Relaxed structures from a DFT study of the reaction CH3CO* → CH3* + CO* on Ru(0001) precovered with 13.8 O per nm²

They can include metastable forms and reference structures, such as a clean host or a free molecule. Learned potentials proposed many of the starting structures, and made any amorphous part.

A slab (O14Ru64), relaxed in rev-vdW-DF2 with the first 32 atoms held:
78
Lattice="10.8425 0 0 -5.4212 9.3898 0 0 0 22.5" pbc="T T F"
Ru 0 1.565 6
Ru 2.711 1.565 6
Ru 5.421 1.565 6
Ru 8.132 1.565 6
Ru -1.355 3.912 6
Ru 1.355 3.912 6
Ru 4.066 3.912 6
Ru 6.777 3.912 6
Ru -2.711 6.26 6
Ru 0 6.26 6
Ru 2.711 6.26 6
Ru 5.421 6.26 6
Ru -4.066 8.607 6
Ru -1.355 8.607 6
Ru 1.355 8.607 6
Ru 4.066 8.607 6
Ru 1.355 0.783 8.138
Ru 4.066 0.783 8.138
Ru 6.777 0.783 8.138
Ru 9.487 0.783 8.138
Ru 0 3.13 8.138
Ru 2.711 3.13 8.138
Ru 5.421 3.13 8.138
Ru 8.132 3.13 8.138
Ru -1.355 5.477 8.138
Ru 1.355 5.477 8.138
Ru 4.066 5.477 8.138
Ru 6.777 5.477 8.138
Ru -2.711 7.825 8.138
Ru 0 7.825 8.138
Ru 2.711 7.825 8.138
Ru 5.421 7.825 8.138
Ru 5.422 1.558 10.248
Ru -1.369 3.92 10.241
Ru -1.348 8.61 10.248
Ru -0.007 1.568 10.274
Ru 2.705 1.569 10.28
Ru 8.123 1.563 10.256
Ru 1.349 3.917 10.274
Ru 4.052 3.924 10.258
Ru 6.775 3.906 10.268
Ru -2.706 6.264 10.268
Ru -0.003 6.268 10.256
Ru 2.713 6.261 10.272
Ru 5.41 6.266 10.259
Ru -4.083 8.614 10.258
Ru 1.345 8.613 10.273
Ru 4.066 8.605 10.272
Ru 6.821 5.452 12.346
Ru 5.458 3.131 12.401
Ru 8.09 3.198 12.416
Ru -1.435 5.48 12.416
Ru -2.693 7.793 12.401
Ru 1.351 0.782 12.492
Ru 4.073 0.778 12.494
Ru 6.774 0.816 12.467
Ru 9.488 0.783 12.492
Ru -0.024 3.144 12.504
Ru 2.709 3.134 12.492
Ru 1.355 5.477 12.492
Ru 4.101 5.465 12.477
Ru -0.03 7.81 12.467
Ru 2.718 7.821 12.484
Ru 5.45 7.8 12.477
O -0.014 1.567 13.706
O 2.713 1.563 13.689
O 5.455 1.625 13.688
O 8.107 1.652 13.66
O 1.347 3.924 13.706
O 4.149 3.901 13.664
O -1.476 3.982 13.696
O -0.088 6.238 13.66
O 5.572 6.173 13.663
O 2.733 6.257 13.693
O -4.014 8.541 13.664
O -1.391 8.548 13.688
O 1.34 8.616 13.665
O 4.079 8.589 13.693
